Relaxed structures from a DFT study of these cases:
- an O vacancy with added 2 H near the interface of amorphous HfO2 on amorphous In2O3
- an O vacancy near the interface of amorphous HfO2 on amorphous In2O3

They can include metastable forms and reference structures, such as a clean host or a free molecule. Learned potentials proposed many of the starting structures, and made any amorphous part.

A periodic cell (H2Hf40In52O157, charge +4), relaxed in r2SCAN:
251
Lattice="11 0 0 0 11 0 0 0 26.2338" pbc="T T T"
O 10.916 9.524 0.021
Hf 5.415 5.53 0.183
Hf 7.74 8.25 0.229
O 5.872 9.541 0.223
O 9.528 7.222 0.286
O 10.954 4.609 0.423
In 9.826 0.264 0.593
O 1.109 0.854 0.559
O 3.809 6.577 0.598
O 7.73 0.938 0.712
In 1.725 5.767 0.742
O 2.718 3.741 0.979
O 2.838 9.693 1.165
In 5.75 0.411 1.361
In 0.774 2.921 1.362
In 4.425 8.383 1.484
O 3.797 1.325 1.571
O 8.716 9.478 1.657
O 9.935 2.012 1.847
O 6.582 7.522 1.844
In 7.963 2.894 1.959
O 5.552 4.763 2.008
In 10.681 8.438 1.95
O 1.419 7.333 2.222
In 2.176 0.191 2.47
O 6.114 2.128 2.594
In 4.211 3.154 2.625
O 0.99 4.812 2.881
O 8.185 4.711 3.145
O 0.259 10.229 3.138
O 5.671 10.2 3.187
O 1.374 1.988 3.28
In 7.508 9.095 3.31
In 6.375 6.071 3.429
O 4.299 7.498 3.465
In 10.134 5.434 3.58
O 9.753 7.516 3.687
In 2.391 6.489 3.837
In 10.325 1.427 3.874
O 8.296 1.933 3.993
O 3.476 4.562 4.128
In 6.394 0.948 4.46
O 2.785 10.534 4.486
O 4.343 2.037 4.563
In 1.566 3.628 4.627
O 6.982 7.65 4.701
O 10.406 3.483 4.771
In 4.345 9.059 4.904
O 7.965 10.362 4.914
In 0.91 9.616 5.086
In 8.194 3.709 5.196
O 6.322 5.093 5.353
O 2.324 8.045 5.394
O 1.237 5.605 5.569
O 10.832 0.483 5.669
In 4.761 3.749 5.724
O 9.173 5.543 5.699
In 8.861 7.574 5.695
O 6.715 2.491 6.047
In 3.293 0.905 6.057
O 5.255 10.792 6.087
O 1.91 2.587 6.432
O 10.395 8.846 6.461
In 9.127 10.628 6.562
O 4.695 8.093 6.828
In 10.711 4.815 6.922
In 5.945 6.401 7.003
In 2.524 6.661 7.037
O 4.12 5.229 7.178
O 4.308 2.413 7.401
O 7.533 7.862 7.424
In 0.463 1.472 7.525
O 9.877 2.899 7.475
O 1.992 10.871 7.477
In 6.091 1.425 7.673
In 5.976 9.458 7.801
O 7.584 10.936 7.951
O 1.483 4.901 8.149
O 10.165 6.431 8.279
In 2.931 3.53 8.433
O 7.593 4.77 8.393
O 10.26 10.903 8.422
In 0.259 8.973 8.555
O 1.758 7.564 8.743
O 4.697 10.995 8.777
In 8.3 6.775 9.105
In 8.755 3.188 9.202
O 5.932 6.583 9.248
O 1.589 2.055 9.417
In 2.671 0.167 9.48
O 6.659 2.225 9.543
In 0.643 5.896 9.75
In 6.049 4.421 9.755
O 9.505 8.634 9.796
In 8.714 10.632 9.906
O 6.619 9.661 10.039
O 4.101 4.046 10.123
O 10.253 4.296 10.126
O 1.317 9.849 10.347
In 5.66 0.546 10.574
O 9.282 1.636 10.661
In 5.828 7.875 10.867
In 0.344 2.808 11.073
O 3.722 0.554 11.334
O 7.745 7.037 11.289
O 7.381 4.176 11.387
O 1.595 4.641 11.455
O 0.429 7.048 11.501
In 3.583 4.96 11.931
O 4.271 6.973 11.933
In 9.523 8.137 11.863
In 1.728 8.633 11.908
O 8.663 10.123 12.129
In 8.27 2.536 12.349
O 6.588 1.053 12.438
H 4.633 9.787 12.521
O 5.441 9.242 12.577
O 1.007 1.642 12.725
H 5.93 1.605 12.901
In 3.09 1.806 12.872
O 10.091 3.676 12.859
In 7.805 5.523 12.907
O 4.505 3.297 13.001
In 0.212 5.442 13.005
O 0.056 8.977 13.278
O 9.437 6.704 13.437
O 3.018 8.925 13.457
In 7.07 10.034 13.632
In 10.16 10.795 13.599
O 9.202 1.565 13.993
O 3.74 5.605 14.006
O 7.22 3.499 14.145
Hf 4.476 7.555 14.07
O 1.413 4.034 14.236
O 6.225 6.007 14.159
O 3.813 0.784 14.513
Hf 0.1 2.611 14.593
Hf 5.238 4.133 14.782
O 0.675 6.423 14.844
O 8.819 9.402 14.774
O 6.131 8.385 14.922
In 2.3 10.339 14.872
O 0.543 0.51 15.081
O 6.931 0.377 15.217
Hf 10.414 7.972 15.245
Hf 2.33 5.443 15.543
Hf 7.951 2.256 15.666
O 9.65 3.636 15.675
O 1.151 8.858 15.766
O 3.509 3.74 15.884
O 3.393 7.235 15.906
O 8.961 6.513 16.094
O 5.887 2.623 16.215
Hf 6.975 6.944 16.204
Hf 4.911 0.611 16.325
O 3.755 9.891 16.403
O 0.934 2.466 16.55
O 5.706 5.353 16.51
O 9.257 0.875 16.588
Hf 8.174 10.161 16.68
O 9.877 8.999 17.018
Hf 9.296 4.812 17.295
Hf 2.44 8.535 17.33
O 1.856 5.092 17.429
O 7.123 8.497 17.379
Hf 0.171 0.85 17.473
O 8.002 3.266 17.512
O 6.353 10.97 17.581
O 3.629 1.242 17.683
Hf 2.573 3.11 17.699
Hf 6.224 4.095 17.988
O 1.38 10.303 18.008
O 0.82 7.443 18.108
O 7.556 5.724 18.177
O 4.391 3.567 18.516
O 10.604 4.517 18.716
O 8.532 10.201 18.812
O 10.056 1.576 19.026
O 1.474 1.679 18.951
Hf 10.276 8.627 19.022
Hf 6.512 9.694 19.145
O 3.209 8.993 19.202
Hf 2.912 0.117 19.42
Hf 1.269 5.838 19.378
O 5.826 7.878 19.503
O 2.116 3.884 19.649
O 3.214 6.237 19.636
O 9.027 7.321 19.784
O 4.94 10.732 19.913
Hf 0.201 2.98 20.136
O 6.15 4.514 20.059
Hf 7.147 6.446 20.236
Hf 8.93 0.586 20.427
O 10.555 10.032 20.403
Hf 4.099 3.703 20.513
O 7.205 1.809 20.571
O 0.476 7.55 20.608
Hf 4.042 7.651 20.618
O 3.669 1.728 20.754
O 7.194 10.253 21.025
O 0.294 4.981 21.148
O 2.002 10.728 21.22
O 9.566 2.513 21.314
O 8.465 5.173 21.252
Hf 5.629 0.809 21.538
O 5.502 6.637 21.613
Hf 7.48 3.507 21.799
Hf 9.888 6.588 21.868
Hf 0.894 9.15 21.867
O 1.082 2.506 21.961
O 3.209 4.74 21.961
O 7.841 7.608 21.974
O 5.384 2.889 22.115
O 2.768 8.021 22.132
O 9.259 0.179 22.376
O 10.026 8.57 22.686
O 4.261 10.941 22.714
Hf 2.486 1.097 22.812
Hf 8.041 9.586 22.89
Hf 1.317 4.481 23.01
O 6.516 4.774 23.218
O 0.557 6.463 23.24
Hf 10.235 1.802 23.261
O 6.773 0.328 23.475
O 8.219 2.778 23.473
Hf 6.624 6.775 23.458
Hf 4.463 4.408 23.574
O 6.193 8.814 23.642
O 0.797 0.551 23.698
O 2.995 2.841 23.796
O 9.076 6.327 23.894
O 1.196 9.011 23.912
O 10.757 3.677 23.987
Hf 2.674 7.308 24.124
O 4.684 6.386 24.169
O 2.533 5.247 24.445
Hf 5.052 10.315 24.519
Hf 10.479 7.904 24.738
O 3.126 0.44 24.84
O 8.605 9.084 24.813
O 9.374 1.147 24.996
O 3.573 8.923 24.962
Hf 7.436 1.799 25.069
In 9.406 4.765 25.296
O 5.486 1.15 25.539
O 4.964 3.855 25.472
O 6.895 6.612 25.56
Hf 1.839 10.096 25.629
O 1.278 7.333 25.656
In 3.526 2.251 25.854
O 7.864 3.607 26.139

A periodic cell (H2Hf40In52O157, charge +4), relaxed in r2SCAN:
251
Lattice="11 0 0 0 11 0 0 0 26.2338" pbc="T T T"
O 10.911 9.52 0.017
Hf 5.437 5.528 0.208
Hf 7.734 8.242 0.225
O 5.875 9.534 0.219
O 9.527 7.207 0.274
O 10.963 4.61 0.429
In 9.829 0.262 0.598
O 1.103 0.849 0.562
O 3.824 6.57 0.597
O 7.733 0.934 0.719
In 1.74 5.766 0.734
O 2.723 3.737 0.981
O 2.845 9.693 1.157
In 5.753 0.402 1.368
In 0.779 2.919 1.363
In 4.425 8.378 1.497
O 3.801 1.32 1.573
O 8.713 9.457 1.653
O 6.569 7.483 1.822
O 9.934 2.015 1.85
In 10.687 8.422 1.943
In 7.959 2.888 1.978
O 5.561 4.74 2.02
O 1.442 7.337 2.212
In 2.177 0.185 2.469
O 6.118 2.107 2.612
In 4.215 3.139 2.639
O 1.003 4.819 2.886
O 0.255 10.222 3.122
O 8.186 4.7 3.157
O 5.665 10.18 3.178
O 1.383 1.988 3.273
In 7.503 9.086 3.303
In 6.377 6.053 3.443
O 4.304 7.482 3.472
In 10.135 5.417 3.583
O 9.784 7.505 3.69
In 2.392 6.477 3.837
In 10.33 1.435 3.873
O 8.297 1.928 4.021
O 3.492 4.546 4.138
In 6.394 0.932 4.488
O 2.777 10.524 4.482
O 4.352 2.017 4.577
In 1.575 3.625 4.628
O 7.003 7.636 4.685
O 10.416 3.48 4.761
In 4.338 9.04 4.916
O 7.96 10.349 4.905
In 0.903 9.599 5.064
In 8.198 3.693 5.231
O 6.33 5.075 5.37
O 2.327 8.04 5.394
O 1.259 5.601 5.577
O 10.845 0.482 5.657
In 4.772 3.723 5.743
O 9.183 5.536 5.697
In 8.872 7.567 5.694
In 3.292 0.888 6.059
O 6.707 2.47 6.086
O 5.237 10.753 6.09
O 1.921 2.585 6.425
O 10.402 8.85 6.456
In 9.136 10.633 6.543
O 4.703 8.052 6.835
In 10.726 4.832 6.925
In 5.963 6.364 7.042
In 2.551 6.665 7.044
O 4.128 5.201 7.194
O 4.293 2.376 7.43
O 7.543 7.845 7.414
In 0.463 1.489 7.51
O 9.871 2.917 7.45
O 1.99 10.871 7.49
In 6.089 1.426 7.749
In 5.997 9.443 7.785
O 7.599 10.951 7.915
O 1.489 4.917 8.157
O 10.162 6.428 8.281
In 2.94 3.547 8.44
O 7.588 4.781 8.389
O 10.27 10.921 8.407
In 0.308 9.021 8.547
O 1.766 7.573 8.742
O 4.73 10.953 8.826
In 8.309 6.794 9.116
In 8.762 3.19 9.186
O 5.949 6.585 9.284
O 1.561 2.091 9.389
In 2.688 0.229 9.471
O 6.697 2.221 9.59
In 6.071 4.406 9.78
In 0.641 5.916 9.75
O 9.557 8.649 9.797
O 6.715 9.606 9.949
In 8.725 10.644 9.879
O 4.104 4.111 10.116
O 10.248 4.312 10.133
O 1.361 9.881 10.344
In 5.646 0.401 10.681
O 9.322 1.649 10.658
In 5.86 7.902 10.885
In 0.341 2.811 11.063
O 3.679 0.767 11.267
O 7.769 7.06 11.312
O 7.38 4.22 11.422
O 1.608 4.646 11.465
O 0.467 7.065 11.515
In 3.602 4.984 11.928
In 9.544 8.163 11.857
In 1.751 8.669 11.907
O 4.329 7.012 12.003
O 8.648 10.144 12.12
In 8.283 2.563 12.329
O 5.451 9.63 12.254
O 6.604 1.16 12.438
O 0.975 1.651 12.736
H 4.55 9.679 12.655
H 5.929 1.747 12.833
In 3.062 1.867 12.891
O 10.084 3.703 12.874
In 7.812 5.553 12.939
O 4.525 3.32 13.009
In 0.223 5.451 12.999
O 0.082 9.014 13.267
O 9.454 6.739 13.444
O 3.12 8.993 13.423
In 7.038 10.062 13.605
In 10.147 10.817 13.584
O 9.19 1.586 13.993
O 3.713 5.575 14.02
Hf 4.42 7.505 14.132
O 7.224 3.537 14.174
O 1.413 4.021 14.235
O 6.215 6.013 14.202
O 3.786 0.819 14.523
Hf 0.083 2.613 14.597
Hf 5.236 4.125 14.797
O 0.669 6.42 14.85
O 6.096 8.42 14.777
O 8.813 9.415 14.757
In 2.294 10.364 14.87
O 0.523 0.514 15.089
O 6.921 0.379 15.216
Hf 10.406 7.98 15.228
Hf 2.301 5.407 15.557
Hf 7.941 2.268 15.664
O 9.648 3.645 15.689
O 1.157 8.862 15.74
O 3.498 3.725 15.9
O 3.366 7.213 15.918
O 8.941 6.515 16.077
O 5.878 2.627 16.22
Hf 6.966 6.939 16.178
Hf 4.904 0.615 16.323
O 3.758 9.883 16.387
O 5.674 5.37 16.524
O 9.25 0.886 16.587
O 0.93 2.47 16.555
Hf 8.172 10.171 16.664
O 9.865 8.988 17.003
Hf 9.286 4.82 17.3
Hf 2.42 8.549 17.332
O 7.058 8.527 17.3
O 1.836 5.078 17.441
Hf 0.16 0.858 17.471
O 7.989 3.28 17.515
O 6.353 0.002 17.586
O 3.619 1.23 17.688
Hf 2.567 3.099 17.714
Hf 6.211 4.107 17.991
O 1.367 10.304 17.997
O 0.815 7.443 18.099
O 7.54 5.748 18.155
O 4.387 3.556 18.525
O 10.589 4.521 18.724
O 8.525 10.187 18.798
O 10.046 1.58 19.026
O 1.464 1.676 18.959
Hf 10.267 8.628 19.013
Hf 6.501 9.706 19.132
O 3.199 9.004 19.195
Hf 2.905 0.122 19.43
Hf 1.262 5.837 19.383
O 5.826 7.884 19.479
O 3.207 6.247 19.628
O 2.111 3.884 19.659
O 9.014 7.325 19.767
O 4.933 10.727 19.922
Hf 0.192 2.982 20.142
O 6.147 4.522 20.056
Hf 7.141 6.455 20.233
Hf 8.924 0.584 20.426
O 10.549 10.032 20.394
Hf 4.097 3.7 20.522
O 7.201 1.81 20.572
O 0.465 7.547 20.599
Hf 4.04 7.66 20.606
O 3.662 1.727 20.758
O 7.194 10.253 21.015
O 0.289 4.979 21.153
O 8.462 5.174 21.241
O 1.991 10.732 21.226
O 9.559 2.513 21.317
Hf 5.63 0.808 21.547
O 5.5 6.653 21.597
Hf 7.478 3.51 21.798
Hf 9.884 6.584 21.87
Hf 0.888 9.146 21.861
O 1.076 2.507 21.967
O 3.207 4.745 21.965
O 7.839 7.607 21.969
O 5.381 2.888 22.115
O 2.763 8.025 22.116
O 9.259 0.18 22.373
O 10.023 8.569 22.68
O 4.255 10.945 22.718
Hf 2.481 1.099 22.821
Hf 8.039 9.588 22.887
Hf 1.315 4.481 23.016
O 6.508 4.782 23.203
O 0.565 6.469 23.233
Hf 10.229 1.806 23.267
O 6.769 0.331 23.47
O 8.212 2.78 23.476
Hf 6.612 6.782 23.45
Hf 4.46 4.415 23.582
O 6.188 8.82 23.633
O 0.794 0.562 23.715
O 2.994 2.845 23.8
O 9.087 6.323 23.887
O 1.192 9.017 23.904
O 10.751 3.683 23.992
O 4.673 6.398 24.145
Hf 2.671 7.311 24.112
O 2.53 5.249 24.452
Hf 5.05 10.316 24.522
Hf 10.479 7.905 24.732
O 3.127 0.444 24.847
O 8.6 9.076 24.807
O 9.37 1.146 24.999
O 3.569 8.926 24.95
Hf 7.436 1.806 25.079
In 9.408 4.78 25.314
O 5.49 1.15 25.545
O 4.972 3.865 25.477
O 6.897 6.605 25.542
Hf 1.837 10.096 25.627
O 1.281 7.338 25.651
In 3.536 2.255 25.859
O 7.866 3.61 26.15

A periodic cell (H2Hf40In52O157, charge +3, net moment 1 μB), relaxed in r2SCAN:
251
Lattice="11 0 0 0 11 0 0 0 26.2338" pbc="T T T"
O 10.91 9.514 0.014
Hf 5.437 5.542 0.218
Hf 7.73 8.236 0.219
O 5.88 9.53 0.203
O 9.524 7.195 0.262
O 10.968 4.61 0.423
In 9.831 0.259 0.594
O 1.102 0.844 0.553
O 3.822 6.583 0.591
O 7.736 0.926 0.71
In 1.741 5.77 0.746
O 2.723 3.737 0.975
O 2.849 9.691 1.151
In 5.754 0.398 1.359
In 0.779 2.919 1.361
In 4.432 8.384 1.517
O 3.799 1.316 1.563
O 8.709 9.445 1.642
O 9.933 2.013 1.838
O 6.554 7.455 1.797
In 10.688 8.422 1.948
In 7.957 2.889 1.98
O 5.554 4.735 2.019
O 1.446 7.344 2.215
In 2.177 0.181 2.468
O 6.115 2.1 2.599
In 4.212 3.131 2.639
O 1.005 4.824 2.879
O 8.181 4.702 3.148
O 0.25 10.225 3.114
O 5.656 10.155 3.142
O 1.383 1.988 3.262
In 7.505 9.084 3.299
In 6.373 6.045 3.449
O 4.304 7.469 3.477
In 10.13 5.413 3.58
O 9.773 7.501 3.678
In 2.386 6.474 3.847
In 10.324 1.431 3.864
O 8.291 1.935 4.008
O 3.49 4.537 4.135
In 6.388 0.926 4.485
O 2.774 10.518 4.47
O 4.356 2.006 4.569
In 1.57 3.622 4.627
O 10.413 3.474 4.732
O 7.004 7.636 4.673
In 4.328 9.022 4.928
O 7.957 10.366 4.88
In 0.9 9.607 5.071
In 8.204 3.685 5.243
O 6.334 5.066 5.37
O 2.32 8.04 5.395
O 10.833 0.483 5.648
O 1.265 5.596 5.577
In 4.771 3.714 5.741
O 9.193 5.531 5.685
In 8.866 7.559 5.697
In 3.292 0.877 6.057
O 6.707 2.458 6.082
O 5.226 10.725 6.07
O 1.918 2.576 6.414
O 10.391 8.85 6.445
In 9.124 10.628 6.536
O 4.69 8.022 6.841
In 10.732 4.844 6.933
In 5.967 6.338 7.066
In 2.569 6.67 7.055
O 4.127 5.182 7.197
O 4.29 2.364 7.418
O 9.866 2.929 7.43
O 7.535 7.839 7.41
In 0.456 1.489 7.504
O 1.98 10.859 7.476
In 6.09 1.429 7.76
In 5.98 9.433 7.791
O 7.584 10.942 7.902
O 1.496 4.917 8.161
O 10.168 6.439 8.275
In 2.944 3.54 8.443
O 7.585 4.79 8.383
O 10.26 10.927 8.397
In 0.304 9.022 8.544
O 1.772 7.577 8.75
O 4.723 10.956 8.821
In 8.313 6.804 9.121
In 8.766 3.196 9.178
O 5.941 6.576 9.296
O 1.557 2.085 9.382
In 2.681 0.219 9.467
O 6.703 2.229 9.594
In 6.074 4.406 9.793
In 0.644 5.92 9.752
O 9.55 8.653 9.79
In 8.717 10.653 9.874
O 6.709 9.61 9.953
O 4.104 4.095 10.123
O 10.248 4.318 10.131
O 1.342 9.888 10.347
In 5.644 0.403 10.685
O 9.333 1.661 10.663
In 5.851 7.907 10.887
In 0.337 2.805 11.061
O 3.673 0.76 11.27
O 7.769 7.075 11.319
O 7.376 4.227 11.439
O 1.605 4.636 11.476
O 0.464 7.065 11.519
In 3.601 4.986 11.928
In 9.555 8.174 11.853
In 1.775 8.66 11.894
O 4.322 7.015 12.018
O 8.662 10.155 12.121
In 8.286 2.57 12.332
O 5.455 9.635 12.272
O 6.606 1.169 12.448
H 4.554 9.693 12.674
O 0.956 1.632 12.751
H 5.93 1.757 12.842
In 3.057 1.864 12.888
O 10.086 3.707 12.887
In 7.812 5.577 12.935
O 4.522 3.319 13.021
In 0.223 5.456 13
O 0.099 9.019 13.275
O 3.127 8.997 13.441
O 9.457 6.756 13.454
In 7.054 10.071 13.601
In 10.179 10.839 13.551
O 9.188 1.587 14.005
O 3.72 5.576 14.035
Hf 4.425 7.508 14.136
O 7.219 3.536 14.191
O 1.414 4.021 14.243
O 6.219 6.015 14.215
O 3.78 0.83 14.535
Hf 0.08 2.619 14.601
Hf 5.237 4.127 14.799
O 6.1 8.421 14.793
O 8.821 9.43 14.759
O 0.666 6.417 14.864
In 2.288 10.366 14.864
O 0.518 0.517 15.115
O 6.919 0.382 15.223
Hf 10.408 7.989 15.219
Hf 2.302 5.408 15.559
Hf 7.938 2.268 15.667
O 9.647 3.648 15.697
O 1.158 8.864 15.748
O 3.5 3.725 15.911
O 3.366 7.215 15.928
O 8.938 6.518 16.083
O 5.876 2.628 16.236
Hf 6.963 6.942 16.177
Hf 4.903 0.617 16.322
O 3.753 9.889 16.396
O 5.674 5.374 16.535
O 9.245 0.889 16.602
O 0.926 2.481 16.565
Hf 8.174 10.171 16.658
O 9.866 8.989 17.005
Hf 9.286 4.825 17.301
Hf 2.422 8.549 17.328
O 7.065 8.528 17.308
O 1.843 5.082 17.448
Hf 0.162 0.858 17.464
O 7.991 3.284 17.521
O 6.352 0.001 17.589
O 3.621 1.232 17.694
Hf 2.569 3.101 17.715
Hf 6.211 4.106 17.992
O 1.362 10.303 18.007
O 0.818 7.444 18.105
O 7.541 5.747 18.165
O 4.388 3.556 18.533
O 10.591 4.524 18.727
O 8.528 10.187 18.801
O 10.049 1.581 19.028
O 1.466 1.675 18.961
Hf 10.271 8.632 19.011
Hf 6.505 9.706 19.128
O 3.199 9.003 19.197
Hf 2.905 0.121 19.426
Hf 1.265 5.838 19.383
O 5.827 7.884 19.479
O 3.209 6.246 19.634
O 2.112 3.884 19.663
O 9.022 7.325 19.768
O 4.934 10.726 19.923
Hf 0.194 2.983 20.138
O 6.149 4.52 20.061
Hf 7.144 6.454 20.228
Hf 8.927 0.584 20.422
O 10.55 10.033 20.397
Hf 4.099 3.699 20.526
O 7.203 1.81 20.569
O 0.469 7.55 20.602
Hf 4.041 7.664 20.606
O 3.662 1.726 20.761
O 7.195 10.254 21.015
O 0.29 4.982 21.154
O 8.464 5.175 21.239
O 1.993 10.732 21.226
O 9.561 2.516 21.315
Hf 5.632 0.806 21.546
O 5.502 6.653 21.593
Hf 7.478 3.51 21.795
Hf 9.886 6.586 21.866
Hf 0.89 9.149 21.862
O 1.077 2.51 21.966
O 3.209 4.745 21.966
O 7.842 7.61 21.964
O 5.384 2.885 22.117
O 2.766 8.027 22.117
O 9.259 0.182 22.371
O 10.024 8.571 22.679
O 4.256 10.945 22.716
Hf 2.484 1.1 22.819
Hf 8.04 9.588 22.884
Hf 1.316 4.482 23.015
O 6.507 4.783 23.198
O 0.568 6.47 23.233
Hf 10.23 1.81 23.263
Hf 6.613 6.782 23.444
O 6.771 0.329 23.467
O 8.211 2.778 23.471
Hf 4.461 4.418 23.586
O 6.187 8.821 23.623
O 0.794 0.562 23.706
O 2.997 2.845 23.799
O 9.089 6.322 23.878
O 1.192 9.017 23.905
O 10.75 3.685 23.99
O 4.672 6.404 24.137
Hf 2.671 7.311 24.114
O 2.533 5.248 24.449
Hf 5.051 10.314 24.52
Hf 10.48 7.904 24.731
O 3.127 0.445 24.843
O 8.598 9.072 24.802
O 3.569 8.929 24.942
O 9.373 1.144 24.993
Hf 7.44 1.806 25.078
In 9.408 4.789 25.318
O 5.492 1.154 25.537
O 4.973 3.877 25.481
O 6.902 6.598 25.529
Hf 1.839 10.096 25.629
O 1.281 7.334 25.65
In 3.54 2.257 25.857
O 7.873 3.605 26.146

A periodic cell (H2Hf40In52O157, charge +4), relaxed in HSE06:
251
Lattice="11 0 0 0 11 0 0 0 26.2338" pbc="T T T"
O 10.888 9.514 0.037
Hf 7.721 8.181 0.237
Hf 5.508 5.553 0.295
O 9.516 7.2 0.305
O 5.827 9.513 0.263
O 10.992 4.558 0.384
In 9.835 0.261 0.614
O 1.07 0.848 0.584
O 3.827 6.516 0.558
O 7.74 0.895 0.729
In 1.758 5.708 0.654
O 2.715 3.697 0.999
O 2.793 9.691 1.149
In 5.745 0.387 1.385
In 0.763 2.911 1.403
In 4.336 8.342 1.42
O 3.795 1.303 1.595
O 6.468 7.26 1.649
O 8.677 9.386 1.682
O 9.922 1.988 1.897
In 10.715 8.368 1.932
In 7.959 2.874 1.993
O 5.556 4.696 2.084
O 1.458 7.238 2.157
In 2.146 0.176 2.466
O 6.121 2.087 2.607
In 4.207 3.128 2.647
O 0.951 4.734 2.88
O 0.285 10.141 3.11
O 8.204 4.704 3.166
O 5.699 10.227 3.234
O 1.355 1.959 3.305
In 6.412 6.068 3.423
O 4.291 7.558 3.425
In 7.546 9.226 3.359
In 10.158 5.405 3.629
O 9.929 7.479 3.744
In 2.406 6.481 3.806
In 10.311 1.49 3.935
O 8.281 1.973 4.042
O 3.452 4.582 4.13
In 6.381 1.002 4.51
O 2.773 10.544 4.503
O 4.341 2.097 4.582
In 1.568 3.625 4.625
O 7.122 7.656 4.564
O 10.403 3.484 4.836
In 4.327 9.099 4.87
In 0.898 9.578 5.045
O 7.967 10.427 4.966
In 8.153 3.748 5.214
O 6.288 5.167 5.374
O 2.325 8.02 5.368
O 1.188 5.596 5.548
O 10.856 0.468 5.657
In 4.743 3.803 5.743
O 9.157 5.53 5.727
In 8.914 7.557 5.685
In 3.302 0.936 6.055
O 6.684 2.558 6.085
O 5.254 10.882 6.092
O 1.921 2.593 6.411
O 10.414 8.856 6.467
In 9.17 10.636 6.579
O 4.787 8.197 6.753
In 10.696 4.782 6.929
In 5.898 6.457 7.03
In 2.426 6.632 7
O 4.08 5.302 7.153
O 4.303 2.47 7.428
O 7.559 7.855 7.373
In 0.501 1.482 7.52
O 9.916 2.881 7.515
O 2.034 10.923 7.503
In 6.087 1.485 7.732
In 6.044 9.527 7.75
O 7.625 0.011 7.923
O 1.469 4.9 8.153
O 10.15 6.386 8.287
O 10.299 10.918 8.424
In 2.944 3.575 8.47
O 7.635 4.754 8.454
In 0.314 9.035 8.574
O 1.724 7.559 8.703
O 4.763 0.004 8.81
In 8.299 6.785 9.072
In 8.794 3.174 9.22
O 5.971 6.6 9.24
O 1.604 2.102 9.405
In 2.729 0.242 9.471
O 6.696 2.229 9.586
In 0.625 5.912 9.746
In 6.102 4.407 9.792
O 9.563 8.663 9.801
O 6.722 9.624 9.926
In 8.738 10.648 9.888
O 4.133 4.172 10.105
O 10.278 4.29 10.163
O 1.429 9.865 10.326
In 5.686 0.428 10.656
O 9.315 1.632 10.672
In 5.88 7.912 10.849
In 0.396 2.829 11.076
O 3.73 0.771 11.249
O 7.768 7.051 11.277
O 7.377 4.213 11.452
O 1.63 4.688 11.467
O 0.448 7.071 11.504
In 9.521 8.15 11.849
In 3.617 4.994 11.932
In 1.694 8.687 11.922
O 4.417 6.984 12.008
O 8.624 10.113 12.144
O 5.461 9.619 12.237
In 8.307 2.57 12.339
O 6.624 1.166 12.426
H 4.554 9.67 12.608
O 1.063 1.715 12.724
H 5.96 1.759 12.818
In 3.127 1.843 12.879
O 10.112 3.685 12.874
In 7.783 5.573 12.927
O 4.529 3.335 13.005
In 0.217 5.452 12.996
O 0.043 9.009 13.261
O 9.438 6.719 13.424
O 3.103 8.979 13.393
In 7.012 10.048 13.612
In 10.081 10.776 13.649
O 9.199 1.582 13.989
O 3.719 5.579 14.022
Hf 4.421 7.504 14.117
O 7.224 3.525 14.185
O 6.229 6.008 14.226
O 1.393 4.056 14.255
O 3.794 0.799 14.519
Hf 0.105 2.604 14.575
Hf 5.24 4.125 14.804
O 0.674 6.441 14.826
O 6.087 8.413 14.775
O 8.791 9.386 14.773
In 2.295 10.354 14.854
O 0.534 0.507 15.03
O 6.925 0.364 15.217
Hf 10.396 7.963 15.236
Hf 2.299 5.416 15.553
Hf 7.946 2.258 15.658
O 9.656 3.613 15.696
O 1.135 8.879 15.734
O 3.501 3.737 15.904
O 3.351 7.227 15.905
O 8.94 6.493 16.078
O 5.875 2.615 16.219
Hf 6.964 6.925 16.189
Hf 4.897 0.612 16.328
O 3.734 9.891 16.375
O 0.95 2.439 16.539
O 5.672 5.359 16.53
O 9.258 0.864 16.577
Hf 8.162 10.158 16.676
O 9.848 8.968 17.01
Hf 9.285 4.796 17.292
O 7.053 8.519 17.3
Hf 2.4 8.561 17.32
O 1.818 5.067 17.431
Hf 0.157 0.862 17.482
O 7.98 3.269 17.505
O 6.342 10.985 17.586
O 3.619 1.225 17.696
Hf 2.568 3.102 17.712
Hf 6.205 4.093 17.992
O 1.354 10.31 18.002
O 7.537 5.731 18.149
O 0.804 7.443 18.092
O 4.385 3.545 18.537
O 10.583 4.507 18.72
O 8.515 10.185 18.805
O 10.049 1.572 19.037
O 1.465 1.684 18.958
Hf 10.251 8.615 19.018
Hf 6.496 9.705 19.142
O 3.2 9.022 19.171
Hf 2.901 0.129 19.44
Hf 1.25 5.83 19.37
O 5.826 7.886 19.471
O 3.18 6.271 19.61
O 2.112 3.887 19.657
O 8.991 7.325 19.78
O 4.932 10.718 19.946
Hf 0.194 2.978 20.15
O 6.149 4.505 20.053
Hf 7.139 6.444 20.232
Hf 8.928 0.576 20.444
O 10.541 10.021 20.394
Hf 4.102 3.69 20.535
O 7.207 1.805 20.605
O 0.44 7.539 20.583
Hf 4.023 7.678 20.578
O 3.666 1.719 20.768
O 7.198 10.252 21.028
O 0.279 4.962 21.145
O 8.454 5.166 21.247
O 1.98 10.735 21.237
O 9.574 2.482 21.332
O 5.478 6.653 21.547
Hf 5.636 0.801 21.563
Hf 7.462 3.513 21.823
Hf 9.887 6.568 21.88
Hf 0.875 9.135 21.855
O 1.089 2.5 21.969
O 3.21 4.73 21.973
O 7.826 7.582 22
O 5.38 2.88 22.123
O 2.755 8.064 22.087
O 9.265 0.158 22.39
O 10.012 8.546 22.681
O 4.255 10.965 22.744
Hf 2.487 1.107 22.83
Hf 8.033 9.574 22.902
Hf 1.327 4.475 23.001
O 6.475 4.799 23.188
O 0.654 6.49 23.161
Hf 10.233 1.792 23.278
Hf 6.502 6.812 23.413
O 6.769 0.33 23.496
O 8.212 2.785 23.499
Hf 4.444 4.418 23.62
O 6.156 8.848 23.618
O 0.811 0.574 23.749
O 3.009 2.841 23.817
O 9.23 6.282 23.913
O 1.159 9.025 23.904
O 10.761 3.668 23.966
O 4.593 6.437 24.051
Hf 2.623 7.31 24.078
O 2.51 5.237 24.467
Hf 5.025 10.319 24.543
Hf 10.464 7.889 24.738
O 8.57 9.027 24.811
O 3.132 0.463 24.876
O 3.523 8.937 24.946
O 9.377 1.138 25.014
Hf 7.446 1.782 25.095
In 9.429 4.717 25.298
O 6.898 6.588 25.447
O 4.983 3.909 25.514
O 5.496 1.148 25.573
O 1.248 7.308 25.633
Hf 1.802 10.125 25.608
In 3.565 2.266 25.879
O 7.889 3.588 26.178
